Relaxed structures from a DFT study of interstitial H near the interface of Hf0.5Zr0.5O2/SiO2 on Si(001)

They can include metastable forms and reference structures, such as a clean host or a free molecule. Learned potentials proposed many of the starting structures, and made any amorphous part.

A periodic cell (H5Hf17O130Si122Zr16, charge -1), relaxed in r2SCAN:
290
Lattice="10.8885 0 0 0 10.8885 0 1.0861 -0.355 38.0228" pbc="T T T"
O 2.881 2.743 0.177
O 8.337 8.125 0.224
Si 4.064 3.865 0.293
Si 9.485 9.278 0.264
Si 1.615 1.744 0.41
Si 2.029 7.053 0.381
Si 4.128 9.4 0.428
Si 7.221 6.977 0.499
Si 7.536 1.8 0.554
Si 9.204 3.586 0.604
Si 0.263 8.152 1.544
Si 2.845 0.063 1.617
Si 8.505 0.028 1.716
Si 5.701 2.782 1.652
Si 3.052 5.469 1.728
Si 8.328 5.388 1.801
Si 5.655 8.201 1.75
Si 0.121 2.768 1.854
Si 4.292 1.385 2.979
Si 9.803 6.8 3
Si 1.548 9.537 3
Si 1.579 4.163 3.072
Si 4.36 6.812 3.136
Si 7.054 9.582 3.05
Si 9.801 1.302 3.198
Si 6.946 4.106 3.162
Si 5.644 0.031 4.388
Si 2.944 2.743 4.38
Si 8.365 2.71 4.447
Si 0.229 5.493 4.444
Si 2.927 8.195 4.392
Si 8.42 8.171 4.373
Si 5.661 5.469 4.537
Si 0.272 10.84 4.496
Si 1.62 1.376 5.793
Si 6.993 1.367 5.789
Si 4.263 4.086 5.807
Si 9.746 4.096 5.782
Si 7.071 6.84 5.809
Si 1.58 6.85 5.788
Si 4.298 9.548 5.77
Si 9.748 9.503 5.801
Si 8.371 -0.001 7.121
Si 0.224 2.729 7.139
Si 5.645 2.733 7.146
Si 2.919 5.475 7.142
Si 5.671 8.192 7.144
Si 2.96 0.021 7.167
Si 8.402 5.452 7.171
Si 0.215 8.162 7.171
Si 4.32 1.383 8.533
Si 9.723 1.364 8.486
Si 1.569 4.118 8.5
Si 7.004 4.086 8.507
Si 4.301 6.812 8.502
Si 9.751 6.811 8.546
Si 1.576 9.532 8.509
Si 7.035 9.549 8.512
Si 11.059 -0.021 9.842
Si 2.957 2.785 9.848
Si 5.698 0.025 9.877
Si 8.349 2.708 9.863
Si 5.652 5.446 9.875
Si 11.101 5.442 9.895
Si 2.953 8.181 9.868
Si 8.371 8.177 9.889
Si 1.56 1.384 11.088
Si 9.682 4.087 11.209
Si 1.584 6.82 11.23
Si 6.991 6.817 11.238
Si 4.356 9.538 11.209
Si 7.027 1.359 11.3
Si 4.317 4.104 11.287
Si 9.706 9.537 11.282
Si 2.969 0.089 12.413
Si 11.05 2.654 12.45
Si 2.96 5.511 12.619
Si 8.339 5.462 12.595
Si 5.678 8.18 12.645
Si 11.105 8.168 12.595
Si 8.324 -0.041 12.713
Si 5.675 2.727 12.674
Si 1.516 4.041 13.725
Si 1.668 9.606 13.75
Si 4.274 1.313 13.951
Si 9.772 1.325 13.951
Si 7.01 4.119 14.047
Si 9.726 6.816 13.96
Si 4.251 6.914 14.059
Si 6.994 9.48 14.175
Si 2.61 2.517 15.08
Si 10.928 5.178 15.1
Si 0.549 0.175 15.169
Si 8.71 2.962 15.226
Si 3.27 8.766 15.23
Si 5.839 5.758 15.333
Si 5.084 10.397 15.261
Si 8.228 7.848 15.491
O 1.56 1.38 15.617
O 9.835 4.076 15.697
O 7.047 6.762 15.782
H 0.836 5.807 16.175
O 3.024 3.347 16.41
O 8.137 2.195 16.547
O 11.181 10.223 16.554
H 5.359 -0.061 16.661
O 5.091 5.39 16.727
O 2.468 8.625 16.681
O 8.885 8.118 16.974
Si 1.267 9.342 17.535
O 6.43 3.542 17.935
Si 2.543 3.397 17.959
O 9.98 5.923 17.979
Si 7.82 2.715 18.056
O 1.021 3.994 18.059
Si 5.274 4.654 18.151
Si 9.758 7.513 18.222
O 11.21 8.231 18.224
O 2.612 1.905 18.546
O 9.188 3.482 18.513
O 3.779 4.219 18.643
Si 10.46 4.513 18.652
O 1.956 10.259 18.666
O 7.429 1.496 19.011
O 5.889 5.605 19.3
Si 2.023 0.758 19.506
O 9.001 7.767 19.651
O 11.4 1.233 19.874
O 6.585 10.085 20.033
O 10.708 4.775 20.211
Si 7.487 0.532 20.306
O 9.084 0.218 20.467
O 2.913 0.593 20.834
Si 6.344 5.233 20.818
O 7.789 4.561 21.034
Si 10.35 1.007 21.066
Si 9.179 8.021 21.259
Hf 5.926 8.829 21.403
O 5.262 4.184 21.453
O 6.346 6.691 21.531
O 10.369 8.968 21.615
O 7.053 1.21 21.695
O 3.214 5.765 21.745
O 4.064 8.222 21.706
Zr 9.672 4.459 21.822
O 9.986 2.401 21.872
O 9.314 6.603 22.092
O 7.841 8.601 22.066
O 2.851 3.153 22.167
Si 3.881 4.381 22.238
O 11.044 0.299 22.35
O 1.514 7.683 22.253
Si 3.01 7.225 22.405
Hf 3.154 1.04 22.738
O 5.325 10.292 22.671
O 11.255 4.752 23.123
Zr 0.686 9.261 23.186
Zr 7.559 6.67 23.379
O 2.608 10.002 23.352
Hf 6.567 0.852 23.599
O 4.856 1.919 23.586
O 1.626 1.798 23.754
O 3.843 4.587 23.9
O 8.827 4.878 23.932
O 6.427 5.035 23.872
Hf 10.443 1.557 23.979
O 8.415 1.966 24.041
O 3.363 7.275 24.079
O 5.849 7.656 24.07
Hf 1.829 3.831 24.172
Zr 4.411 9.287 24.356
Zr 10.427 6.051 24.704
O 8.737 7.498 24.793
O 11.455 7.904 24.771
O 10.658 10.652 24.793
Hf 5.011 5.962 25.041
O 6.32 10.147 24.956
Zr 7.495 3.626 25.066
O 3.821 0.271 25.283
O 10.994 3.064 25.28
O 1.406 5.518 25.363
O 6.55 1.706 25.566
Zr 4.482 2.259 25.749
O 2.659 3.098 25.931
O 5.567 4.06 26.022
Hf 2.109 7.32 26.087
O 3.735 8.746 26.224
O 6.708 6.315 26.34
O 8.72 9.795 26.513
O 9.797 5.957 26.565
O 3.731 6.077 26.587
Hf 8.36 7.611 26.818
Zr 6.971 10.631 26.82
O 1.506 0.8 26.861
Hf 10.644 10.46 26.862
O 7.986 3.739 26.958
O 1.368 9.099 27.031
O 9.94 1.454 27.134
Hf 0.956 2.7 27.201
Zr 3.166 10.483 27.253
O 4.598 1.25 27.492
O 6.697 8.783 27.625
Zr 6.536 5.002 27.939
O 1.561 6.605 27.991
O 9.999 7.915 28.01
O 10.403 3.916 28.225
O 7.202 1.126 28.326
O 2.312 3.666 28.418
Hf 8.886 2.525 28.456
O 4.888 3.84 28.606
Zr 3.261 5.463 28.566
O 8.111 6.172 28.561
Hf 10.088 5.889 28.728
O 5.17 6.406 28.899
O 4.562 9.921 28.853
O 10.408 10.274 28.965
O 2.058 10.428 29.041
Zr 0.846 8.537 29.071
Zr 5.56 2.095 29.233
Hf 5.667 8.273 29.355
O 0.87 1.937 29.467
O 7.316 3.534 29.456
H 2.804 8.216 29.648
O 3.867 1.391 30.106
O 11.032 6.985 30.225
O 9.232 1.889 30.337
Hf 2.397 2.87 30.338
O 7.317 8.323 30.381
O 2.869 5.078 30.457
Hf 3.269 10.11 30.525
Zr 10.901 0.468 30.599
O 9.628 4.655 30.808
O 0.994 9.382 31.042
O 4.68 8.686 31.128
O 5.906 2.556 31.351
Zr 7.971 3.285 31.476
O 1.99 0.909 31.687
O 1.12 3.675 31.784
Si 7.7 8.498 31.93
Si 10.647 4.507 32.038
O 7.148 5.012 32.148
O 3.567 3.392 32.167
Hf 11.159 7.868 32.215
O 9.18 7.964 32.206
O 2.488 7.255 32.324
O 7.473 10.048 32.339
O 9.918 0.148 32.356
Si 4.891 2.608 32.623
Zr 2.59 5.215 32.551
O 11.283 5.836 32.704
O 7.859 1.777 32.765
O 3.171 9.858 32.814
O 6.582 7.658 32.854
Si 8.444 0.295 32.99
O 4.797 6.005 33.041
Si 2.806 0.519 33.065
O 4.318 1.156 33.082
Hf 4.128 8.022 33.054
O 9.818 3.634 33.172
Si 6.447 6.012 33.167
O 5.491 3.362 33.952
O 11.212 8.72 34.02
O 1.965 0.84 34.384
O 2.479 5.252 34.525
O 8.288 0.083 34.619
O 7.229 5.87 34.6
Si 10.03 3.469 34.818
O 3.474 7.669 34.94
O 11.555 2.932 35.188
O 8.851 2.524 35.365
O 9.67 4.932 35.401
O 9.296 7.484 35.359
Si 2.001 1.993 35.52
O 3.529 2.589 35.456
Si 5.157 2.833 35.464
Si 2.495 6.509 35.536
Si 10.791 8.159 35.454
Si 7.855 1.264 35.63
O 6.245 1.608 35.629
Si 8.518 6.079 35.565
O 11.875 7.027 35.859
O 5.481 3.831 36.725
O 10.825 9.251 36.699
O 1.901 1.289 36.989
O 2.912 5.909 37.002
O 8.195 0.788 37.138
O 7.886 6.014 37.069
H 5.865 9.615 37.242
H 10.792 3.667 37.311
O 4.129 7.91 37.993

A periodic cell (H5Hf17O130Si122Zr16, charge +1), relaxed in r2SCAN:
290
Lattice="10.8885 0 0 0 10.8885 0 1.0861 -0.355 38.0228" pbc="T T T"
O 2.847 2.733 0.116
O 8.322 8.105 0.175
Si 4.023 3.862 0.291
Si 9.449 9.277 0.27
Si 1.594 1.73 0.425
Si 2.008 7.067 0.419
Si 4.109 9.393 0.423
Si 7.211 6.962 0.503
Si 7.511 1.806 0.571
Si 9.185 3.583 0.6
Si 2.835 0.057 1.621
Si 0.238 8.167 1.555
Si 8.479 0.027 1.72
Si 5.673 2.79 1.651
Si 3.033 5.467 1.738
Si 5.64 8.195 1.74
Si 8.321 5.387 1.805
Si 0.106 2.771 1.852
Si 4.276 1.387 2.981
Si 9.79 6.802 3.008
Si 1.536 9.543 3.009
Si 1.561 4.161 3.08
Si 4.354 6.81 3.138
Si 7.035 9.575 3.052
Si 9.789 1.301 3.195
Si 6.932 4.107 3.162
Si 5.634 0.034 4.389
Si 2.934 2.746 4.384
Si 8.355 2.712 4.445
Si 0.221 5.499 4.45
Si 2.92 8.197 4.393
Si 8.409 8.175 4.377
Si 0.263 -0.039 4.502
Si 5.656 5.473 4.542
Si 1.614 1.382 5.798
Si 6.988 1.369 5.789
Si 4.259 4.09 5.809
Si 9.738 4.099 5.782
Si 7.066 6.845 5.815
Si 1.577 6.854 5.791
Si 9.742 9.507 5.803
Si 4.291 9.552 5.771
Si 8.37 0.006 7.123
Si 0.222 2.74 7.141
Si 5.645 2.739 7.146
Si 2.92 5.481 7.144
Si 5.67 8.201 7.147
Si 2.959 0.028 7.169
Si 8.402 5.459 7.173
Si 0.214 8.169 7.171
Si 4.324 1.389 8.534
Si 9.725 1.371 8.485
Si 1.571 4.126 8.503
Si 7.008 4.092 8.507
Si 4.303 6.819 8.502
Si 9.754 6.818 8.548
Si 1.578 9.538 8.509
Si 7.036 9.557 8.515
Si 11.066 -0.01 9.841
Si 2.966 2.795 9.849
Si 5.704 0.037 9.881
Si 8.358 2.718 9.862
Si 5.659 5.457 9.872
Si 11.109 5.455 9.898
Si 2.96 8.191 9.867
Si 8.378 8.188 9.89
Si 1.573 1.391 11.087
Si 9.695 4.095 11.208
Si 1.596 6.833 11.232
Si 6.999 6.827 11.236
Si 4.363 9.547 11.209
Si 7.039 1.371 11.3
Si 4.329 4.117 11.286
Si 9.717 9.549 11.281
Si 2.977 0.096 12.417
Si 11.073 2.668 12.447
Si 2.978 5.528 12.62
Si 8.351 5.472 12.59
Si 5.691 8.195 12.644
Si 11.122 8.188 12.595
Si 8.343 -0.024 12.712
Si 5.692 2.742 12.673
Si 1.543 4.053 13.726
Si 1.681 9.62 13.769
Si 4.294 1.322 13.943
Si 9.8 1.339 13.947
Si 9.745 6.827 13.947
Si 7.028 4.133 14.049
Si 4.266 6.933 14.063
Si 7.013 9.498 14.168
Si 2.642 2.529 15.076
Si 10.954 5.198 15.087
Si 0.575 0.203 15.187
Si 8.748 2.986 15.209
Si 3.296 8.787 15.241
Si 5.866 5.784 15.325
Si 5.108 10.415 15.259
Si 8.251 7.863 15.469
O 1.585 1.409 15.638
O 9.864 4.101 15.713
O 7.074 6.78 15.795
H 0.86 5.83 16.165
O 3.086 3.344 16.417
O 8.2 2.212 16.546
O 11.218 10.272 16.596
H 5.382 -0.039 16.66
O 5.12 5.429 16.736
O 2.512 8.671 16.715
O 8.925 8.131 16.959
Si 1.304 9.38 17.555
O 6.486 3.576 17.922
Si 7.875 2.751 18.031
Si 2.607 3.401 17.956
O 10.04 5.943 17.992
O 1.081 3.995 18.073
Si 5.318 4.672 18.135
Si 9.803 7.535 18.191
O 11.243 8.267 18.25
O 9.234 3.51 18.543
O 2.686 1.921 18.584
Si 10.52 4.525 18.629
O 3.834 4.231 18.657
O 1.98 10.274 18.731
O 7.476 1.548 19.012
O 5.946 5.601 19.312
Si 2.076 0.786 19.535
O 9.024 7.767 19.634
O 0.572 1.302 19.91
O 6.67 10.128 20.017
O 10.769 4.789 20.208
Si 7.537 0.601 20.297
O 9.127 0.294 20.511
Si 6.379 5.235 20.824
O 2.939 0.626 20.896
Si 10.408 1.067 21.083
O 7.842 4.623 21.132
Si 9.23 8.045 21.217
Hf 6.009 8.836 21.319
O 5.292 4.189 21.469
O 6.355 6.713 21.52
O 10.394 9.029 21.567
O 7.068 1.27 21.687
O 3.266 5.79 21.695
Zr 9.766 4.516 21.813
O 10.052 2.45 21.932
O 4.151 8.278 21.94
O 7.879 8.607 22.044
O 9.396 6.654 22.104
O 2.848 3.172 22.196
Si 3.891 4.39 22.214
O 1.554 7.718 22.182
O 11.091 0.341 22.374
Si 3.023 7.214 22.4
O 5.425 10.302 22.607
Hf 3.147 1.089 22.796
Zr 0.696 9.268 23.136
O 11.333 4.819 23.199
Zr 7.621 6.668 23.325
O 2.595 10.01 23.327
Hf 6.579 0.885 23.569
O 4.892 1.967 23.628
O 1.627 1.858 23.831
O 6.486 5.042 23.819
O 3.848 4.619 23.881
Hf 10.455 1.591 23.979
O 8.423 1.986 24.048
O 8.881 4.892 23.962
O 3.343 7.224 24.081
O 5.896 7.64 24.07
Zr 4.447 9.225 24.148
Hf 1.871 3.861 24.248
O 11.48 7.856 24.711
O 10.628 -0.22 24.788
Zr 10.433 6.036 24.791
O 8.735 7.468 24.838
O 6.252 10.166 24.927
Zr 7.531 3.635 25.038
Hf 5.071 5.954 24.969
O 3.716 0.365 25.155
O 10.998 3.11 25.333
O 1.403 5.507 25.539
O 6.576 1.692 25.598
Zr 4.55 2.223 25.828
O 5.607 4.057 25.928
O 2.71 3.088 26.05
Hf 2.146 7.369 26.019
O 3.716 8.778 26.082
O 6.71 6.28 26.347
O 3.79 6.049 26.516
O 8.639 9.739 26.595
O 9.78 5.989 26.673
Hf 8.304 7.576 26.838
Hf 10.534 10.459 26.83
Zr 6.826 10.622 26.806
O 1.466 0.805 26.941
O 1.257 9.126 26.93
O 7.997 3.737 26.959
Zr 3.027 10.477 26.978
O 9.943 1.483 27.125
Hf 0.908 2.738 27.225
O 4.735 0.846 27.43
O 6.519 8.772 27.622
Zr 6.493 4.899 27.892
O 1.924 6.882 28.087
O 9.944 7.888 28.149
O 7.291 1.107 28.256
O 10.369 3.913 28.287
O 4.882 3.569 28.371
Zr 3.333 5.455 28.375
Hf 8.858 2.498 28.462
O 2.148 3.826 28.546
O 7.986 6.159 28.6
Hf 9.919 5.846 28.85
O 5.17 6.343 28.898
O 10.584 10.313 28.929
O 2.75 9.683 28.97
Zr 11.693 8.494 29.065
Zr 5.606 1.853 29.252
Hf 5.757 8.281 29.444
O 0.9 1.819 29.451
O 7.251 3.447 29.467
O 5.414 10.408 29.722
O 3.727 1.444 29.958
O 11.106 6.871 30.209
Hf 2.328 2.841 30.325
O 9.24 1.886 30.356
O 3.294 5.109 30.504
O 7.336 8.128 30.472
Hf 3.623 10.31 30.599
Zr 10.832 0.443 30.678
O 9.475 4.71 30.811
H 4.226 5.192 30.76
O 4.396 8.409 30.968
O 11.738 9.338 30.989
O 5.756 2.567 31.315
Zr 7.871 3.24 31.487
O 1.044 3.851 31.59
O 1.924 0.872 31.695
Si 10.523 4.547 32.016
Si 7.659 8.378 32.034
O 3.394 3.315 32.233
O 7.033 4.953 32.158
O 9.13 7.836 32.291
Hf 11.117 7.855 32.257
O 9.809 0.081 32.378
O 2.364 7.168 32.351
O 7.399 9.93 32.375
Si 4.78 2.58 32.625
O 7.717 1.677 32.681
Zr 2.444 5.163 32.676
O 11.152 5.816 32.787
O 3.174 9.809 32.75
O 6.45 7.584 32.88
Si 8.329 0.223 33.011
O 4.259 1.069 32.958
O 4.691 5.914 33.043
Hf 4.036 7.937 33.043
Si 2.733 0.452 33.075
O 9.78 3.546 33.096
Si 6.346 5.928 33.216
O 5.409 3.309 33.937
O 11.17 8.72 34.023
O 1.926 0.74 34.405
O 8.177 0.047 34.626
O 2.389 5.203 34.588
O 7.166 5.816 34.611
Si 9.974 3.411 34.778
O 3.393 7.613 34.896
O 11.501 2.855 35.111
O 8.768 2.484 35.274
O 9.624 4.89 35.313
O 9.241 7.451 35.316
O 3.462 2.535 35.393
Si 1.942 1.928 35.53
Si 5.087 2.802 35.48
Si 10.72 8.155 35.467
Si 7.782 1.239 35.65
O 6.173 1.578 35.62
Si 8.482 6.039 35.566
Si 2.419 6.493 35.592
O 11.8 7.009 35.842
O 5.415 3.83 36.696
O 10.773 9.252 36.683
O 1.855 1.257 36.995
O 2.86 5.914 37.03
O 8.165 0.8 37.139
O 7.887 5.966 37.068
H 5.838 9.606 37.227
H 10.739 3.64 37.28
O 4.108 7.904 37.964

A periodic cell (H5Hf17O130Si122Zr16, net moment 1 μB), relaxed in r2SCAN:
290
Lattice="10.8885 0 0 0 10.8885 0 1.0861 -0.355 38.0228" pbc="T T T"
O 2.859 2.726 0.146
O 8.318 8.113 0.195
Si 4.031 3.858 0.296
Si 9.46 9.271 0.268
Si 1.598 1.728 0.424
Si 1.987 7.027 0.421
Si 4.09 9.361 0.419
Si 7.209 6.964 0.5
Si 7.51 1.802 0.57
Si 9.188 3.576 0.605
Si 2.828 0.042 1.615
Si 0.234 8.15 1.562
Si 8.48 0.021 1.717
Si 5.675 2.783 1.658
Si 3.031 5.451 1.75
Si 5.634 8.185 1.743
Si 8.315 5.381 1.803
Si 0.105 2.76 1.857
Si 4.273 1.373 2.978
Si 9.782 6.792 3.012
Si 1.53 9.531 3.011
Si 7.031 9.569 3.048
Si 1.558 4.148 3.088
Si 4.347 6.802 3.142
Si 9.783 1.293 3.198
Si 6.929 4.102 3.166
Si 5.629 0.024 4.389
Si 2.929 2.73 4.386
Si 8.35 2.704 4.448
Si 2.914 8.188 4.397
Si 8.399 8.165 4.378
Si 0.214 5.487 4.453
Si 5.649 5.465 4.546
Si 0.255 10.837 4.503
Si 1.606 1.369 5.801
Si 6.981 1.361 5.79
Si 4.251 4.077 5.81
Si 9.732 4.09 5.787
Si 1.569 6.843 5.794
Si 7.058 6.836 5.818
Si 4.285 9.543 5.774
Si 9.733 9.496 5.804
Si 8.361 -0.004 7.125
Si 0.214 2.728 7.145
Si 5.637 2.728 7.148
Si 2.911 5.469 7.146
Si 2.951 0.016 7.173
Si 8.393 5.449 7.176
Si 0.204 8.158 7.174
Si 5.661 8.191 7.15
Si 4.314 1.38 8.537
Si 9.716 1.36 8.488
Si 1.561 4.115 8.506
Si 6.998 4.082 8.51
Si 4.293 6.808 8.505
Si 1.568 9.527 8.512
Si 7.027 9.547 8.518
Si 9.744 6.807 8.551
Si 11.056 -0.021 9.844
Si 5.693 0.026 9.884
Si 8.347 2.707 9.865
Si 2.954 2.784 9.853
Si 5.648 5.446 9.876
Si 11.097 5.443 9.901
Si 2.949 8.179 9.87
Si 8.367 8.178 9.893
Si 1.56 1.38 11.091
Si 9.681 4.083 11.213
Si 1.584 6.822 11.234
Si 6.987 6.816 11.239
Si 4.35 9.537 11.212
Si 7.027 1.36 11.303
Si 4.317 4.106 11.29
Si 9.705 9.538 11.284
Si 2.964 0.085 12.422
Si 11.059 2.655 12.452
Si 2.964 5.517 12.622
Si 8.336 5.46 12.594
Si 5.677 8.185 12.646
Si 11.11 8.175 12.598
Si 8.329 -0.036 12.715
Si 5.678 2.731 12.677
Si 1.529 4.042 13.727
Si 1.665 9.609 13.772
Si 4.279 1.312 13.949
Si 9.731 6.816 13.949
Si 9.783 1.326 13.952
Si 7.009 4.124 14.053
Si 4.25 6.926 14.064
Si 6.999 9.484 14.172
Si 2.626 2.52 15.083
Si 10.94 5.186 15.091
Si 0.557 0.187 15.193
Si 8.727 2.972 15.212
Si 3.276 8.777 15.248
Si 5.843 5.774 15.331
Si 5.093 10.403 15.264
Si 8.239 7.85 15.475
O 1.567 1.397 15.627
O 9.847 4.086 15.697
O 7.058 6.768 15.785
H 0.85 5.816 16.165
O 3.061 3.336 16.419
O 8.173 2.199 16.541
O 11.205 10.258 16.597
H 5.372 -0.05 16.662
O 5.085 5.436 16.733
O 2.489 8.656 16.715
O 8.914 8.116 16.955
Si 1.287 9.369 17.571
O 6.48 3.603 17.887
Si 7.848 2.748 18.03
Si 2.587 3.386 17.967
O 10.027 5.925 17.973
O 1.062 3.982 18.074
Si 5.298 4.678 18.137
Si 9.781 7.514 18.201
O 11.221 8.252 18.247
O 9.221 3.49 18.522
O 2.675 1.901 18.575
O 3.818 4.219 18.65
Si 10.5 4.514 18.642
O 1.974 10.264 18.73
O 7.406 1.551 18.993
O 5.915 5.612 19.307
Si 2.078 0.773 19.554
O 8.986 7.737 19.624
O 0.575 1.288 19.913
O 6.645 10.105 19.974
O 10.738 4.79 20.209
Si 7.52 0.57 20.26
O 9.122 0.282 20.395
Si 6.367 5.236 20.819
O 2.948 0.617 20.899
Si 10.369 1.05 21.051
O 7.821 4.598 21.077
Si 9.195 8.025 21.215
Hf 5.987 8.84 21.318
O 5.29 4.184 21.462
O 6.353 6.705 21.524
O 10.389 8.985 21.516
O 7.101 1.22 21.666
O 3.264 5.775 21.703
Zr 9.723 4.503 21.823
O 10.011 2.44 21.881
O 4.136 8.26 21.918
O 7.859 8.62 22.034
O 9.338 6.636 22.098
O 2.858 3.169 22.2
Si 3.903 4.385 22.235
O 1.539 7.694 22.164
O 10.983 0.303 22.357
Si 3.01 7.202 22.403
O 5.407 10.299 22.584
Hf 3.17 1.076 22.82
Zr 0.674 9.247 23.114
O 11.294 4.823 23.162
O 2.553 9.995 23.28
Zr 7.574 6.664 23.359
Hf 6.583 0.876 23.556
O 4.936 1.991 23.58
O 1.585 1.841 23.763
O 3.845 4.616 23.895
O 6.444 5.034 23.864
Hf 10.42 1.584 23.95
O 8.4 2.007 24.023
O 8.843 4.896 23.962
O 3.321 7.223 24.077
O 5.865 7.63 24.086
Zr 4.417 9.226 24.149
Hf 1.852 3.855 24.198
O 11.455 7.862 24.689
O 10.61 -0.207 24.787
Zr 10.422 6.042 24.768
O 8.72 7.49 24.821
O 6.257 10.166 24.907
O 3.741 0.34 25.018
Hf 5.026 5.955 25.035
Zr 7.478 3.631 25.063
O 10.964 3.122 25.278
O 1.383 5.517 25.492
O 6.582 1.694 25.59
Zr 4.482 2.181 25.79
O 2.649 3.096 25.963
O 5.573 4.078 26.038
Hf 2.126 7.379 26.038
O 3.699 8.794 26.065
O 6.693 6.322 26.368
O 3.74 6.093 26.561
O 8.626 9.775 26.585
O 9.778 6.03 26.662
Zr 6.814 -0.179 26.777
Hf 8.298 7.62 26.815
Hf 10.518 10.487 26.819
O 1.42 0.839 26.949
O 1.218 9.153 26.904
Zr 3.046 10.564 26.921
O 7.99 3.772 26.971
O 9.912 1.519 27.112
Hf 0.895 2.775 27.156
O 4.831 0.764 27.459
O 6.526 8.827 27.623
Zr 6.472 4.939 27.927
O 1.835 6.887 28.086
O 9.924 7.946 28.123
O 7.299 1.136 28.306
O 10.383 3.956 28.278
O 2.202 3.79 28.419
Hf 8.866 2.545 28.457
Zr 3.312 5.491 28.506
O 4.853 3.662 28.553
O 7.998 6.198 28.605
Hf 9.932 5.901 28.817
O 5.172 6.414 28.9
O 2.739 9.674 28.894
Zr 11.688 8.547 29.02
O 10.581 10.363 28.958
Zr 5.6 1.904 29.245
Hf 5.796 8.326 29.391
O 0.918 1.882 29.502
O 7.273 3.496 29.475
O 3.699 1.453 29.925
O 5.323 10.291 29.917
O 11.048 6.982 30.218
Hf 2.368 2.979 30.267
O 9.251 1.918 30.367
O 2.903 5.242 30.464
O 7.336 8.177 30.488
Hf 3.454 10.361 30.553
Zr 10.861 0.517 30.671
H 3.585 7.46 30.736
O 9.534 4.707 30.819
O 4.194 8.204 30.867
O 1.011 9.384 30.976
O 5.835 2.516 31.328
Zr 7.908 3.279 31.477
O 2.007 0.854 31.73
O 1.062 3.725 31.711
Si 10.577 4.533 32.026
Si 7.687 8.449 32.035
O 3.518 3.408 32.118
O 7.052 4.999 32.145
Hf 11.151 7.898 32.212
O 9.16 7.916 32.304
O 9.868 0.112 32.396
O 7.438 10.003 32.374
O 2.406 7.263 32.458
Si 4.844 2.641 32.612
Zr 2.507 5.199 32.557
O 7.803 1.749 32.736
O 11.226 5.849 32.699
O 3.353 9.855 32.766
O 6.478 7.656 32.892
Si 8.386 0.277 33.017
Si 2.825 0.484 33.103
O 4.298 1.183 33.069
O 9.785 3.615 33.145
O 4.729 5.995 33.108
Si 6.383 5.986 33.198
Hf 4.049 7.964 33.245
O 5.432 3.389 33.942
O 11.215 8.718 34.028
O 1.981 0.737 34.427
O 2.416 5.222 34.534
O 8.222 0.081 34.637
O 7.207 5.856 34.597
Si 10 3.445 34.801
O 3.388 7.622 35.035
O 11.521 2.864 35.135
O 8.802 2.521 35.333
O 9.253 7.484 35.33
O 3.479 2.575 35.423
O 9.659 4.922 35.363
Si 1.968 1.944 35.529
Si 5.106 2.844 35.464
Si 10.746 8.157 35.457
Si 7.803 1.272 35.646
O 6.196 1.622 35.606
Si 8.505 6.066 35.565
Si 2.39 6.43 35.602
O 11.786 6.983 35.864
O 5.426 3.843 36.715
O 10.802 9.246 36.693
O 1.871 1.268 36.998
O 8.148 0.808 37.145
O 2.818 5.852 37.053
O 7.884 5.989 37.063
H 5.811 9.567 37.217
H 10.758 3.641 37.296
O 4.095 7.862 37.975
